Relaxed crystal structures

K2LiBO3 (C2), relaxed in HSE06:
{"group": "C2", "cell": {"a": 8.724, "b": 6.101, "c": 7.378, "beta": 102.26}, "sites": [["K", "2a", 0, 0, 0], ["K", "2b", 0, 0.1675, 0.5], ["K", "4c", 0.1735, 0.6687, 0.6757], ["Li", "4c", 0.1357, 0.4092, 0.969], ["B", "4c", 0.1478, 0.641, 0.2146], ["O", "4c", 0.0673, 0.4419, 0.2102], ["O", "4c", 0.1319, 0.8069, 0.3341], ["O", "4c", 0.2399, 0.6683, 0.0831]]}

KSiBO4 (P63), relaxed in HSE06:
{"group": "P6_3", "cell": {"a": 4.826, "c": 8.129}, "sites": [["K", "2a", 0, 0, 0.25], ["B", "2b", "1/3", "2/3", 0.0724], ["Si", "2b", "1/3", "2/3", 0.4526], ["O", "6c", 0.5846, 0.9817, 1.0151], ["O", "2b", "1/3", "2/3", 0.2542]]}

KLiWO4 (P63), relaxed in HSE06:
{"group": "P6_3", "cell": {"a": 5.532, "c": 9.577}, "sites": [["K", "2a", 0, 0, 0.25], ["Li", "2b", "1/3", "2/3", 0.1093], ["W", "2b", "1/3", "2/3", 0.494], ["O", "6c", 0.6483, 0.0219, 0.0544], ["O", "2b", "1/3", "2/3", 0.3092]]}

KSiBO4 (P31c), relaxed in HSE06:
{"group": "P31c", "cell": {"a": 4.825, "c": 8.126}, "sites": [["K", "2a", 0, 0, 0.25], ["B", "2b", "1/3", "2/3", 0.0723], ["Si", "2b", "1/3", "2/3", 0.4525], ["O", "6c", 0.5849, 0.9817, 0.015], ["O", "2b", "1/3", "2/3", 0.2541]]}

KB3O5 (C2), relaxed in HSE06:
{"group": "C2", "cell": {"a": 5.886, "b": 7.454, "c": 7.364, "beta": 136.79}, "sites": [["K", "2b", 0, 0.186, 0.5], ["B", "2a", 0, 0.0744, 0], ["B", "4c", 0.2788, 0.3635, 0.1081], ["O", "4c", 0.2982, 0.1858, 0.1557], ["O", "2a", 0, 0.4575, 0], ["O", "4c", 0.536, 0.4552, 0.1817]]}

KSiBO4 (Cm), relaxed in HSE06:
{"group": "Im", "cell": {"a": 4.878, "b": 8.209, "c": 8.302, "beta": 89.32}, "sites": [["K", "2a", 0, 0, 0.42], ["K", "2a", 0.5333, 0, 0.8197], ["B", "4b", 0.0257, 0.1681, 0.029], ["Si", "4b", 0.519, 0.1942, 0.2012], ["O", "2a", 0.0439, 0, 1.0637], ["O", "2a", 0.5161, 0, 0.2495], ["O", "4b", 0.2238, 0.2551, 0.1366], ["O", "4b", 0.7457, 0.2324, 0.0616], ["O", "4b", 0.1004, 0.2056, 0.8601]]}

KSiBO4 (P-6), relaxed in HSE06:
{"group": "P-6", "cell": {"a": 4.839, "c": 8.09}, "sites": [["K", "1a", 0, 0, 0], ["K", "1b", 0, 0, 0.5], ["B", "2h", "1/3", "2/3", 0.1759], ["Si", "2i", "2/3", "1/3", 0.2961], ["O", "1c", "1/3", "2/3", 0], ["O", "1f", "2/3", "1/3", 0.5], ["O", "6l", 0.5846, 0.9809, 0.2407]]}

KSiBO4 (C2), relaxed in HSE06:
{"group": "C2", "cell": {"a": 11.771, "b": 4.82, "c": 8.327, "beta": 134.29}, "sites": [["K", "4c", 0.2433, 0, 0.2966], ["Si", "4c", 0.0752, 0.9857, 0.7481], ["B", "4c", 0.063, 0.4831, 0.9124], ["O", "2a", 0, 0.3882, 0], ["O", "2b", 0, 0.8967, 0.5], ["O", "4c", 0.009, 0.2915, 0.7276], ["O", "4c", 0.0114, 0.766, 0.8179], ["O", "4c", 0.2378, 0.4768, 0.0928]]}
